Relaxed structures from a DFT study of a Si vacancy near the interface of SiO2 on Si(001) (model 3)

They can include metastable forms and reference structures, such as a clean host or a free molecule. Learned potentials proposed many of the starting structures, and made any amorphous part.

A periodic cell (H6O69Si132), relaxed in r2SCAN:
207
Lattice="10.8886 0 0 0 10.8886 0 0.5359 0.1607 30.0152" pbc="T T T"
O 2.881 8.141 0.138
O 8.341 2.697 0.242
H 3.385 1.104 0.507
Si 1.617 7.206 0.634
Si 9.021 9.094 0.617
Si 4.082 9.183 0.597
Si 4.247 4.192 0.652
Si 7.46 7.273 0.721
Si 7.218 1.599 0.761
Si 9.567 3.636 0.822
Si 0.882 0.116 1.387
Si 3.191 0.188 1.663
Si 0.076 8.608 1.841
Si 2.716 5.474 1.928
Si 5.646 2.851 2.013
Si 8.516 5.514 1.954
Si 5.621 8.08 1.983
Si 8.231 10.826 2.078
Si 0.107 2.327 2.152
Si 4.293 1.411 3.349
Si 1.45 3.981 3.293
Si 7.032 4.212 3.343
Si 4.111 6.83 3.322
Si 9.829 6.988 3.323
Si 6.827 9.526 3.418
Si 9.639 1.133 3.56
Si 2.862 2.717 4.698
Si 0.172 5.46 4.667
Si 5.553 5.491 4.725
Si 8.302 8.181 4.702
Si 2.733 8.307 4.698
Si 5.545 0.028 4.778
Si 8.293 2.714 4.763
Si 0.287 10.673 4.801
Si 1.507 1.332 6.076
Si 6.926 1.38 6.123
Si 4.224 4.083 6.068
Si 9.681 4.106 6.055
Si 1.528 6.81 6.058
Si 6.94 6.83 6.08
Si 4.166 9.541 6.093
Si 9.674 9.48 6.127
Si 0.145 2.728 7.426
Si 8.301 5.438 7.429
Si 2.887 5.457 7.444
Si 5.573 8.192 7.441
Si 5.568 2.738 7.466
Si 11.02 8.105 7.464
Si 2.849 10.902 7.48
Si 8.317 10.904 7.459
Si 4.208 1.383 8.813
Si 9.673 1.378 8.822
Si 1.517 4.077 8.794
Si 6.951 4.091 8.814
Si 4.235 6.823 8.824
Si 9.664 6.766 8.817
Si 1.478 9.512 8.806
Si 6.93 9.553 8.813
Si 8.294 8.15 10.133
Si 2.876 2.737 10.184
Si 8.302 2.735 10.197
Si 11.037 5.411 10.164
Si 5.607 5.456 10.181
Si 2.853 8.183 10.183
Si 5.56 10.932 10.166
Si 11.027 10.88 10.177
Si 1.525 1.354 11.527
Si 4.252 4.096 11.548
Si 1.51 6.769 11.521
Si 6.969 6.815 11.546
Si 9.632 9.501 11.496
Si 4.202 9.587 11.533
Si 6.889 1.401 11.553
Si 9.688 4.084 11.559
Si 10.971 8.091 12.833
Si 5.587 8.223 12.831
Si 8.221 10.844 12.817
Si 11.068 2.706 12.877
Si 2.917 5.457 12.906
Si 8.334 5.456 12.932
Si 5.575 2.78 12.994
Si 2.862 10.927 12.958
Si 9.602 1.313 14.078
Si 1.442 9.434 14.135
Si 1.574 4.059 14.241
Si 4.289 6.895 14.223
Si 9.676 6.798 14.34
Si 6.896 9.529 14.268
Si 4.215 1.416 14.39
Si 6.979 4.166 14.357
Si 10.896 10.755 15.389
Si 8.39 2.681 15.543
Si 2.825 8.182 15.537
Si 11.114 5.398 15.604
Si 5.778 5.768 15.67
Si 8.278 8.204 15.653
Si 5.593 10.91 15.689
Si 3.064 2.982 15.771
O 1.083 0.903 16.073
Si 10.123 3.651 16.796
Si 7.278 1.16 16.939
Si 4.231 4.637 16.887
Si 1.801 6.57 16.909
Si 4.012 9.642 16.905
Si 9.42 9.77 16.918
Si 0.837 2.008 17.234
O 2.352 2.606 17.26
Si 6.928 7.146 17.27
O 3.025 5.615 17.445
O 8.36 10.917 17.449
H 3.101 10.576 17.625
O 6.765 2.008 18.238
O 5.024 4.016 18.168
H 9.72 4.022 18.165
O 1.084 7.217 18.22
O 10.001 9.004 18.248
Si 5.396 8.555 18.398
O 11.205 1.184 18.526
Si 6.325 3.416 18.904
O 7.566 4.47 18.925
O 9.568 6.443 18.962
Si 10.624 7.683 18.967
Si 7.991 6.036 19.15
O 6.008 9.837 19.251
O 4.799 7.528 19.544
Si 10.93 1.229 20.116
O 5.87 3.127 20.41
O 9.341 1.181 20.478
O 11.038 8.127 20.465
O 0.687 2.604 20.631
O 7.729 6.338 20.742
Si 5.671 10.416 20.735
O 0.709 10.774 20.745
O 4.677 0.797 20.772
O 3.273 2.963 20.995
Si 4.582 7.68 21.149
Si 4.731 2.348 21.244
O 1.614 4.97 21.341
Si 10.937 9.444 21.401
O 7.052 10.918 21.381
Si 1.794 3.352 21.529
O 3.051 7.28 21.48
Si 8.612 0.28 21.625
O 4.943 9.213 21.552
O 9.36 9.732 21.661
O 5.53 6.696 22.004
Si 7.025 6.121 22.195
Si 2.334 6.072 22.282
O 6.993 4.558 22.642
O 5.204 2.536 22.784
O 0.79 9.168 22.798
O 8.781 1.03 23.04
O 1.515 2.845 23.035
O 3.471 5.246 23.089
O 1.309 6.666 23.372
O 7.727 6.956 23.395
Si 6.204 3.515 23.61
H 1.968 3.249 23.782
Si 0.671 8.035 23.94
O 10.031 7.74 24.289
Si 8.093 1.221 24.484
O 7.207 2.577 24.46
Si 3.917 5.144 24.63
O 5.343 4.393 24.668
Si 8.587 7.232 24.741
O 7.182 10.792 24.806
O 2.753 4.23 25.299
O 4.031 6.613 25.281
O 1.422 8.544 25.254
O 9.286 1.416 25.561
O 8.722 5.849 25.592
O 7.96 8.405 25.679
O 5.445 8.841 25.729
H 2.812 10.588 25.819
Si 6.879 9.601 25.876
O 0.687 2.792 26.068
Si 4.537 7.667 26.407
Si 2.146 9.417 26.4
Si 10.143 2.26 26.636
Si 1.968 3.634 26.577
O 9.313 3.604 27.016
Si 8.916 5.178 27.055
O 3.256 8.414 27.063
O 6.926 10.359 27.312
O 2.965 2.631 27.353
O 5.198 4.086 27.471
O 1.574 4.894 27.508
O 5.362 6.79 27.498
O 1.038 9.917 27.468
O 7.517 5.293 27.842
O 10.085 6.003 27.849
O 10.457 1.251 27.871
O 5.158 1.423 27.967
Si 4.373 2.83 28.111
Si 5.936 5.399 28.103
Si 6.13 0.229 28.499
Si 11.065 10.779 28.528
Si 0.561 5.525 28.597
O 9.857 9.856 29.11
O 5.288 9.953 29.245
H 7.596 7.193 29.334
O 1.322 6.734 29.364
O 7.196 0.954 29.471
O 4.051 3.293 29.637
O 11.038 4.337 29.613
O 5.665 5.368 29.708
O 1.155 0.273 29.766

A periodic cell (H6O69Si132, charge -2), relaxed in r2SCAN:
207
Lattice="10.8886 0 0 0 10.8886 0 0.5359 0.1607 30.0152" pbc="T T T"
O 0.473 0.075 0.058
O 2.879 8.118 0.13
O 8.35 2.686 0.235
H 3.14 1.049 0.576
Si 1.637 7.136 0.622
Si 4.052 9.175 0.639
Si 4.268 4.134 0.687
Si 9.057 9.058 0.682
Si 7.241 1.578 0.768
Si 9.574 3.63 0.835
Si 7.452 7.277 0.753
Si 3.102 0.12 1.741
Si 0.786 10.848 1.781
Si 2.749 5.442 1.928
Si 0.125 8.453 1.864
Si 5.662 2.812 2.033
Si 8.494 5.494 1.951
Si 5.606 8.067 1.999
Si 8.252 10.838 2.092
Si 0.09 2.355 2.177
Si 4.28 1.385 3.343
Si 1.435 3.995 3.296
Si 6.975 4.262 3.344
Si 9.823 6.935 3.321
Si 4.114 6.815 3.358
Si 6.823 9.537 3.404
Si 9.486 1.341 3.591
Si 2.652 8.361 4.459
Si 0.218 10.86 4.506
Si 2.865 2.731 4.679
Si 0.189 5.469 4.686
Si 5.537 5.521 4.7
Si 8.32 8.197 4.672
Si 8.177 2.831 4.769
Si 5.529 10.904 4.782
Si 1.46 1.337 5.986
Si 4.234 4.092 6.048
Si 9.674 4.122 6.048
Si 1.594 6.867 5.975
Si 4.105 9.473 5.99
Si 9.748 9.568 5.973
Si 6.905 1.393 6.113
Si 6.947 6.849 6.051
Si 0.158 8.157 7.349
Si 0.154 2.727 7.383
Si 2.878 5.478 7.391
Si 8.307 5.466 7.405
Si 5.558 8.215 7.384
Si 2.825 10.892 7.371
Si 8.355 10.903 7.374
Si 5.556 2.742 7.452
Si 1.512 4.099 8.745
Si 9.685 6.826 8.742
Si 1.476 9.533 8.748
Si 6.938 9.575 8.739
Si 4.171 1.375 8.75
Si 9.672 1.386 8.776
Si 6.95 4.108 8.782
Si 4.237 6.834 8.778
Si 5.558 0.057 10.102
Si 2.861 2.746 10.134
Si 11.037 5.449 10.104
Si 5.603 5.473 10.144
Si 2.85 8.202 10.13
Si 8.297 8.18 10.076
Si 11.028 10.894 10.133
Si 8.303 2.746 10.154
Si 1.521 1.368 11.489
Si 6.885 1.411 11.507
Si 4.248 4.102 11.503
Si 9.692 4.109 11.505
Si 1.511 6.789 11.48
Si 6.976 6.835 11.497
Si 9.633 9.516 11.458
Si 4.207 9.6 11.482
Si 11.068 2.728 12.834
Si 10.973 8.107 12.801
Si 5.591 8.238 12.788
Si 8.224 10.86 12.782
Si 2.917 5.469 12.864
Si 8.336 5.472 12.888
Si 2.866 10.94 12.916
Si 5.571 2.789 12.955
Si 9.608 1.332 14.046
Si 1.445 9.454 14.106
Si 1.575 4.072 14.208
Si 4.292 6.91 14.185
Si 6.897 9.541 14.234
Si 6.98 4.179 14.316
Si 9.676 6.809 14.307
Si 4.213 1.427 14.36
Si 10.893 10.767 15.364
Si 8.387 2.695 15.512
Si 2.829 8.195 15.51
Si 11.115 5.408 15.576
Si 5.775 5.775 15.64
Si 8.271 8.207 15.629
Si 3.056 2.99 15.743
Si 5.595 10.921 15.662
O 1.068 0.884 16.112
Si 10.12 3.662 16.769
Si 7.281 1.172 16.91
Si 4.23 4.645 16.855
Si 1.804 6.58 16.879
Si 4.022 9.648 16.888
Si 9.413 9.773 16.886
Si 0.83 2.021 17.238
O 2.345 2.622 17.242
Si 6.923 7.151 17.255
O 3.027 5.626 17.425
O 8.363 10.929 17.431
H 3.116 10.578 17.62
O 5.023 4.026 18.145
H 9.718 4.042 18.137
O 6.769 2.016 18.22
O 1.088 7.224 18.2
O 10.007 9.019 18.228
Si 5.401 8.562 18.392
O 11.218 1.236 18.569
Si 6.324 3.424 18.878
O 7.566 4.477 18.913
Si 10.633 7.701 18.946
O 9.572 6.463 18.959
Si 7.994 6.045 19.138
O 6.021 9.835 19.262
O 4.795 7.542 19.548
Si 10.944 1.249 20.156
O 5.868 3.137 20.389
O 11.062 8.143 20.446
O 9.356 1.195 20.534
O 0.699 2.617 20.698
O 7.749 6.32 20.742
Si 5.687 10.418 20.742
O 4.691 0.802 20.774
O 0.718 10.783 20.775
O 3.287 2.98 21.02
Si 4.748 2.355 21.243
Si 4.599 7.68 21.155
O 1.611 4.979 21.449
Si 10.949 9.437 21.41
O 7.065 10.924 21.399
O 3.076 7.269 21.511
Si 1.816 3.357 21.593
O 4.959 9.215 21.563
Si 8.628 0.267 21.661
O 9.367 9.714 21.651
O 5.555 6.692 21.995
Si 7.046 6.107 22.196
Si 2.374 6.082 22.361
O 7.012 4.545 22.65
O 5.243 2.522 22.778
O 0.787 9.153 22.816
O 8.814 0.963 23.1
O 1.571 2.807 23.085
O 3.52 5.232 23.124
O 7.747 6.942 23.395
O 1.416 6.719 23.488
Si 6.24 3.489 23.624
H 2.01 3.212 23.843
Si 0.688 8.067 24.012
O 10.051 7.689 24.291
Si 8.114 1.174 24.542
O 7.247 2.544 24.458
O 5.375 4.35 24.687
Si 3.941 5.088 24.674
Si 8.602 7.195 24.755
O 7.175 10.76 24.843
O 2.772 4.146 25.293
O 4.035 6.55 25.334
O 1.339 8.664 25.343
O 9.285 1.351 25.641
O 8.72 5.801 25.581
O 7.977 8.375 25.682
O 5.456 8.783 25.743
Si 6.882 9.557 25.914
H 2.844 10.595 25.927
O 0.704 2.701 26.083
Si 4.544 7.624 26.448
Si 2.152 9.444 26.519
Si 1.975 3.563 26.587
Si 10.168 2.197 26.713
O 9.344 3.567 27.02
Si 8.934 5.14 27.059
O 3.254 8.37 27.072
O 6.923 10.299 27.347
O 2.983 2.585 27.367
O 5.199 4.062 27.471
O 1.561 4.841 27.467
O 5.38 6.758 27.53
O 1.151 9.959 27.67
O 7.529 5.251 27.83
O 10.11 5.992 27.801
O 5.179 1.388 27.926
O 10.505 1.224 27.963
Si 4.397 2.79 28.124
Si 5.953 5.357 28.132
Si 6.131 0.205 28.529
Si 0.574 5.497 28.578
Si 11.091 10.772 28.727
O 9.849 9.802 29.145
O 1.392 6.684 29.294
O 5.266 9.962 29.28
H 7.606 7.209 29.354
O 7.2 0.969 29.452
O 4.09 3.235 29.645
O 11.007 4.329 29.581
O 5.691 5.308 29.725

A periodic cell (H6O69Si132, charge +1, net moment 1 μB), relaxed in HSE06:
207
Lattice="10.8886 0 0 0 10.8886 0 0.5359 0.1607 30.0152" pbc="T T T"
O 2.815 8.122 0.168
O 8.375 2.642 0.257
Si 4.2 8.864 0.413
Si 1.608 7.021 0.638
Si 4.313 4.079 0.651
Si 7.549 7.318 0.741
Si 9.181 9.109 0.738
Si 7.258 1.542 0.766
Si 9.569 3.635 0.8
H 2.857 0.877 0.952
Si 1.439 0.602 1.3
Si 2.8 5.393 1.9
Si 8.421 5.437 1.948
Si 5.672 2.769 2.022
Si 5.691 8.086 2.043
Si 0.072 8.19 1.978
Si 8.317 10.842 2.095
Si 0.203 2.474 2.167
Si 1.374 9.775 3.118
Si 4.169 6.775 3.289
Si 4.308 1.477 3.425
Si 1.48 4.064 3.352
Si 6.967 4.194 3.352
Si 9.711 6.776 3.377
Si 6.868 9.6 3.426
Si 9.611 1.313 3.522
Si 2.828 8.333 4.496
Si 2.859 2.759 4.728
Si 8.271 2.793 4.735
Si 0.167 5.448 4.737
Si 5.552 5.489 4.711
Si 8.282 8.161 4.687
Si 5.551 0.063 4.787
Si 0.117 10.868 4.786
Si 1.532 6.914 5.972
Si 4.161 9.555 6.041
Si 1.488 1.381 6.08
Si 6.939 1.431 6.109
Si 4.218 4.129 6.085
Si 9.674 4.104 6.092
Si 6.92 6.838 6.076
Si 9.63 9.511 6.094
Si 0.135 2.739 7.447
Si 5.568 2.772 7.449
Si 2.863 5.541 7.394
Si 8.293 5.464 7.421
Si 0.137 8.168 7.407
Si 5.545 8.211 7.412
Si 2.833 10.911 7.431
Si 8.301 10.927 7.438
Si 4.197 1.401 8.768
Si 9.659 1.387 8.821
Si 1.507 4.136 8.754
Si 6.946 4.117 8.805
Si 9.671 6.812 8.769
Si 4.218 6.854 8.809
Si 1.471 9.545 8.783
Si 6.905 9.582 8.777
Si 5.545 0.07 10.134
Si 2.869 2.775 10.129
Si 11.027 5.453 10.13
Si 8.287 8.183 10.085
Si 8.29 2.753 10.179
Si 5.593 5.482 10.154
Si 2.837 8.213 10.16
Si 11.021 10.9 10.16
Si 1.522 1.39 11.482
Si 6.875 1.421 11.529
Si 4.243 4.115 11.513
Si 9.68 4.115 11.52
Si 1.5 6.796 11.499
Si 6.965 6.845 11.502
Si 9.623 9.519 11.468
Si 4.19 9.615 11.502
Si 11.062 2.735 12.83
Si 10.96 8.115 12.809
Si 5.581 8.246 12.787
Si 8.214 10.862 12.785
Si 2.853 0.07 12.918
Si 2.91 5.476 12.87
Si 8.323 5.482 12.888
Si 5.559 2.799 12.964
Si 9.605 1.336 14.033
Si 1.438 9.466 14.101
Si 1.566 4.075 14.2
Si 4.287 6.915 14.181
Si 6.887 9.543 14.231
Si 6.97 4.189 14.312
Si 9.661 6.816 14.304
Si 4.2 1.433 14.361
Si 10.88 10.773 15.358
Si 8.383 2.7 15.487
Si 2.828 8.205 15.496
Si 11.106 5.412 15.552
Si 5.767 5.782 15.631
Si 8.251 8.206 15.62
Si 5.585 10.923 15.649
Si 3.036 2.991 15.741
O 1.047 0.892 16.098
Si 10.11 3.67 16.741
Si 4.217 4.647 16.843
Si 7.271 1.18 16.884
Si 1.794 6.585 16.852
Si 4.019 9.652 16.879
Si 9.395 9.774 16.869
Si 0.808 2.025 17.229
O 2.322 2.624 17.223
Si 6.913 7.149 17.247
O 3.015 5.634 17.386
O 8.349 10.934 17.389
H 3.104 10.591 17.583
O 5.02 4.037 18.119
H 9.687 4.071 18.094
O 6.756 2.033 18.174
O 1.068 7.232 18.153
O 9.99 9.012 18.192
Si 5.393 8.563 18.388
O 11.176 1.252 18.551
Si 6.314 3.429 18.857
O 7.557 4.479 18.888
O 9.564 6.463 18.927
Si 10.621 7.701 18.915
Si 7.996 6.037 19.121
O 6.013 9.834 19.246
O 4.801 7.538 19.536
Si 10.931 1.252 20.145
O 5.857 3.131 20.361
O 11.061 8.146 20.405
O 9.353 1.202 20.554
O 0.699 2.614 20.673
O 7.753 6.315 20.719
Si 5.684 10.411 20.73
O 0.711 10.782 20.741
O 4.694 0.794 20.76
O 3.287 2.963 21.027
Si 4.608 7.678 21.143
Si 4.75 2.344 21.223
O 1.624 4.964 21.429
Si 10.946 9.436 21.368
O 7.064 10.907 21.387
O 3.089 7.256 21.496
O 4.957 9.211 21.549
Si 8.623 0.246 21.65
Si 1.812 3.343 21.572
O 9.367 9.701 21.621
O 5.575 6.705 21.99
Si 7.061 6.112 22.173
Si 2.378 6.071 22.33
O 7.02 4.557 22.645
O 5.266 2.515 22.752
O 0.776 9.144 22.777
O 8.796 0.896 23.116
O 1.546 2.801 23.066
O 3.522 5.236 23.117
O 7.785 6.943 23.369
O 1.41 6.704 23.452
Si 6.252 3.485 23.592
H 2.019 3.187 23.806
Si 0.703 8.059 23.962
O 10.082 7.694 24.334
O 7.26 2.548 24.441
Si 8.107 1.175 24.536
Si 3.956 5.066 24.646
O 5.379 4.321 24.675
Si 8.621 7.2 24.727
O 7.156 10.794 24.937
O 2.791 4.133 25.291
O 1.404 8.659 25.275
O 4.057 6.505 25.36
O 9.278 1.361 25.644
O 8.712 5.81 25.577
O 7.983 8.371 25.669
O 5.461 8.755 25.725
Si 6.879 9.529 25.909
H 2.925 10.592 25.863
O 0.71 2.704 26.081
Si 4.549 7.605 26.425
Si 2.206 9.445 26.427
Si 1.987 3.56 26.56
Si 10.168 2.211 26.681
O 9.353 3.578 27.031
Si 8.928 5.145 27.032
O 3.278 8.378 27.063
O 2.983 2.59 27.38
O 6.861 10.175 27.418
O 5.195 4.081 27.479
O 1.569 4.826 27.469
O 5.37 6.786 27.577
O 1.195 9.98 27.576
O 7.535 5.267 27.842
O 10.098 5.991 27.805
O 10.517 1.237 27.948
O 5.226 1.409 27.874
Si 4.41 2.792 28.089
Si 5.959 5.37 28.117
Si 6.13 0.227 28.494
Si 0.561 5.478 28.537
Si 11.198 10.812 28.634
O 10.045 9.83 29.234
O 1.366 6.654 29.312
O 5.116 10.116 29.346
H 7.665 7.279 29.35
O 7.193 0.904 29.484
O 11.007 4.33 29.577
O 4.157 3.139 29.654
O 5.695 5.3 29.723
O 1.237 0.323 29.911

A periodic cell (H6O69Si132), relaxed in HSE06:
207
Lattice="10.8886 0 0 0 10.8886 0 0.5359 0.1607 30.0152" pbc="T T T"
O 2.794 8.094 0.122
O 8.21 2.662 0.311
Si 3.999 9.152 0.47
Si 1.56 7.123 0.627
Si 8.968 9.058 0.632
Si 4.199 4.027 0.676
Si 7.373 7.267 0.712
Si 7.125 1.52 0.814
Si 9.463 3.6 0.832
H 3.401 10.373 1.063
Si 0.737 10.852 1.558
Si 10.857 8.44 1.847
Si 2.703 5.417 1.9
Si 5.552 8.134 1.949
Si 8.369 5.46 1.96
Si 0.066 2.324 2.142
Si 5.471 2.655 2.094
Si 8.21 10.801 2.099
Si 1.426 3.977 3.304
Si 4.155 6.773 3.268
Si 9.709 6.912 3.328
Si 2.228 10.458 3.323
Si 6.89 4.136 3.352
Si 6.771 9.545 3.427
Si 4.062 1.274 3.546
Si 9.529 1.247 3.568
Si 2.892 8.37 4.507
Si 0.15 5.481 4.655
Si 5.542 5.509 4.71
Si 8.275 8.216 4.694
Si 0.267 0.059 4.756
Si 2.834 2.812 4.802
Si 8.233 2.787 4.764
Si 5.562 0.062 4.852
Si 1.528 6.939 5.934
Si 9.717 9.553 6.036
Si 4.216 4.176 6.108
Si 9.655 4.154 6.06
Si 6.922 6.864 6.073
Si 4.185 9.558 6.109
Si 6.931 1.44 6.152
Si 1.462 1.479 6.169
Si 8.358 0.062 7.417
Si 8.282 5.488 7.419
Si 2.863 5.59 7.394
Si 0.141 8.178 7.395
Si 2.822 0.052 7.45
Si 5.551 2.794 7.47
Si 10.989 2.827 7.489
Si 5.57 8.22 7.453
Si 4.191 1.421 8.789
Si 9.656 1.423 8.838
Si 6.942 4.136 8.811
Si 1.511 4.193 8.772
Si 9.671 6.832 8.766
Si 4.219 6.877 8.831
Si 1.467 9.558 8.786
Si 6.951 9.607 8.772
Si 5.567 0.089 10.129
Si 2.862 2.803 10.139
Si 11.028 5.492 10.146
Si 8.301 8.202 10.097
Si 8.282 2.776 10.194
Si 5.592 5.496 10.167
Si 2.84 8.24 10.173
Si 11.023 10.923 10.163
Si 1.524 1.409 11.489
Si 6.876 1.439 11.543
Si 4.244 4.131 11.526
Si 9.684 4.136 11.525
Si 1.503 6.825 11.515
Si 6.969 6.862 11.507
Si 9.63 9.541 11.479
Si 4.206 9.637 11.501
Si 11.061 2.75 12.836
Si 10.964 8.139 12.824
Si 5.584 8.26 12.792
Si 8.217 10.879 12.796
Si 2.864 0.09 12.919
Si 2.911 5.494 12.879
Si 8.326 5.498 12.895
Si 5.558 2.813 12.976
Si 9.609 1.35 14.045
Si 1.45 9.486 14.108
Si 1.568 4.086 14.205
Si 4.291 6.93 14.188
Si 6.889 9.553 14.238
Si 6.976 4.201 14.319
Si 9.665 6.829 14.312
Si 4.204 1.445 14.372
Si 10.888 10.785 15.365
Si 8.385 2.712 15.499
Si 2.832 8.218 15.504
Si 11.107 5.419 15.559
Si 5.77 5.79 15.636
Si 8.252 8.214 15.628
Si 3.039 3.003 15.746
Si 5.587 10.929 15.657
O 1.056 0.902 16.109
Si 10.115 3.676 16.754
Si 4.219 4.657 16.847
Si 7.274 1.183 16.889
Si 1.796 6.593 16.854
Si 4.026 9.656 16.893
Si 9.4 9.781 16.872
Si 0.819 2.034 17.24
O 2.33 2.637 17.233
Si 6.918 7.147 17.253
O 3.019 5.645 17.392
O 8.356 10.943 17.395
H 3.116 10.591 17.608
O 5.016 4.04 18.125
H 9.7 4.073 18.11
O 6.747 2.027 18.181
O 1.066 7.233 18.157
O 9.99 9.013 18.196
Si 5.4 8.555 18.393
O 11.202 1.251 18.563
Si 6.306 3.423 18.863
O 7.553 4.468 18.889
O 9.559 6.46 18.927
Si 10.616 7.698 18.916
Si 7.994 6.025 19.129
O 6.03 9.817 19.257
O 4.802 7.529 19.538
Si 10.936 1.236 20.151
O 5.845 3.121 20.364
O 11.053 8.133 20.407
O 9.351 1.181 20.528
O 0.692 2.593 20.704
O 7.76 6.282 20.731
Si 5.692 10.395 20.738
O 4.696 0.772 20.756
O 0.708 10.764 20.752
O 3.281 2.927 21.035
Si 4.615 7.659 21.147
Si 4.748 2.32 21.229
O 1.64 4.942 21.426
Si 10.936 9.419 21.376
O 7.065 10.906 21.396
O 3.1 7.232 21.501
Si 8.627 0.244 21.645
Si 1.815 3.323 21.591
O 4.968 9.192 21.556
O 9.357 9.692 21.619
O 5.579 6.679 21.985
Si 7.06 6.078 22.184
Si 2.394 6.044 22.337
O 7.004 4.524 22.657
O 5.265 2.48 22.756
O 0.757 9.113 22.782
O 8.827 0.922 23.091
O 1.553 2.799 23.09
O 3.527 5.204 23.131
O 1.415 6.674 23.444
O 7.783 6.906 23.375
Si 6.243 3.448 23.61
H 1.993 3.21 23.837
Si 0.697 8.018 23.963
O 10.085 7.62 24.329
O 7.258 2.509 24.445
Si 8.121 1.141 24.521
O 5.362 4.271 24.693
Si 3.959 5.058 24.671
Si 8.618 7.151 24.74
O 7.184 10.728 24.834
O 2.769 4.175 25.337
O 4.114 6.515 25.329
O 1.403 8.622 25.262
O 9.29 1.316 25.634
O 8.682 5.762 25.587
O 8.003 8.342 25.66
O 5.493 8.749 25.819
Si 6.923 9.525 25.9
H 2.903 10.55 25.908
O 0.692 2.715 26.068
Si 2.19 9.385 26.442
Si 4.569 7.573 26.465
Si 1.968 3.552 26.593
Si 10.17 2.176 26.68
O 9.324 3.522 27.03
Si 8.896 5.089 27.046
O 3.256 8.31 27.056
O 7.01 10.292 27.33
O 2.955 2.537 27.363
O 5.167 3.992 27.506
O 1.546 4.78 27.549
O 5.342 6.689 27.591
O 1.133 9.885 27.562
O 7.502 5.188 27.848
O 10.067 5.942 27.801
O 10.558 1.209 27.94
O 5.17 1.323 27.896
Si 4.368 2.708 28.115
Si 5.927 5.282 28.15
Si 6.134 11.034 28.466
Si 11.397 5.445 28.591
Si 11.15 10.733 28.619
O 5.251 9.85 29.125
O 9.905 9.838 29.16
H 7.509 7.164 29.329
O 1.278 6.64 29.361
O 7.113 0.869 29.52
O 10.907 4.293 29.606
O 4.069 3.066 29.673
O 5.668 5.18 29.753
O 1.232 11.033 29.914
